Relaxed structures: P63/mmc Ti(0001) on P21 Te2O5(001)

13 cells of Ti(0001) on 4 of Te2O5(001), with [2-750] along [100]; the film is strained by +2.3% and +1.7% in the plane and −1.2% along its normal. The learned potential PET-MAD placed the film on the substrate, for up to three pairs of terminations. DFT then relaxed up to 6 Å on each side of the interface, with the rest of the substrate held and the rest of the film rigid, and the same atoms of each slab alone.

The strained slab of P63/mmc Ti(0001) alone (Ti65), relaxed in r2SCAN+rVV10:
65
Lattice="0 10.7413 0 -9.3615 -5.3706 0 0 0 22.4" pbc="T T F"
Ti -7.208 -3.09 6.761
Ti -5.046 -1.027 6.759
Ti -7.925 -0.199 6.76
Ti -0.006 0.213 6.76
Ti -2.884 1.04 6.761
Ti -5.765 1.866 6.763
Ti -8.646 2.692 6.759
Ti -0.724 3.104 6.76
Ti -3.606 3.932 6.757
Ti -6.483 4.756 6.76
Ti -1.443 5.999 6.762
Ti -4.325 6.822 6.76
Ti -2.166 8.889 6.758
Ti -5.533 -2.688 8.879
Ti -8.415 -1.86 8.88
Ti -3.373 -0.621 8.879
Ti -6.252 0.202 8.88
Ti -9.131 1.032 8.88
Ti -1.211 1.444 8.88
Ti -4.091 2.272 8.879
Ti -6.975 3.097 8.88
Ti -1.933 4.335 8.878
Ti -4.812 5.161 8.88
Ti -7.693 5.987 8.878
Ti -2.653 7.229 8.879
Ti -0.494 9.292 8.878
Ti -7.2 -3.099 11.202
Ti -5.04 -1.033 11.202
Ti -7.921 -0.207 11.202
Ti 0.001 0.206 11.202
Ti -2.88 1.033 11.202
Ti -5.76 1.859 11.202
Ti -8.641 2.685 11.202
Ti -0.72 3.098 11.202
Ti -3.6 3.924 11.202
Ti -6.48 4.751 11.202
Ti -1.44 5.99 11.202
Ti -4.32 6.816 11.202
Ti -2.16 8.882 11.202
Ti -5.54 -2.698 13.534
Ti -8.42 -1.871 13.534
Ti -3.379 -0.632 13.534
Ti -6.26 0.194 13.534
Ti -9.14 1.021 13.534
Ti -1.219 1.434 13.534
Ti -4.099 2.26 13.534
Ti -6.98 3.086 13.534
Ti -1.939 4.325 13.534
Ti -4.819 5.152 13.534
Ti -7.7 5.978 13.534
Ti -2.659 7.217 13.534
Ti -0.499 9.283 13.534
Ti -7.221 -3.105 15.675
Ti -5.06 -1.039 15.675
Ti -7.941 -0.213 15.675
Ti -0.019 0.2 15.675
Ti -2.9 1.026 15.675
Ti -5.78 1.852 15.675
Ti -8.661 2.679 15.675
Ti -0.74 3.092 15.675
Ti -3.62 3.918 15.675
Ti -6.5 4.744 15.675
Ti -1.46 5.984 15.675
Ti -4.34 6.81 15.675
Ti -2.18 8.876 15.675
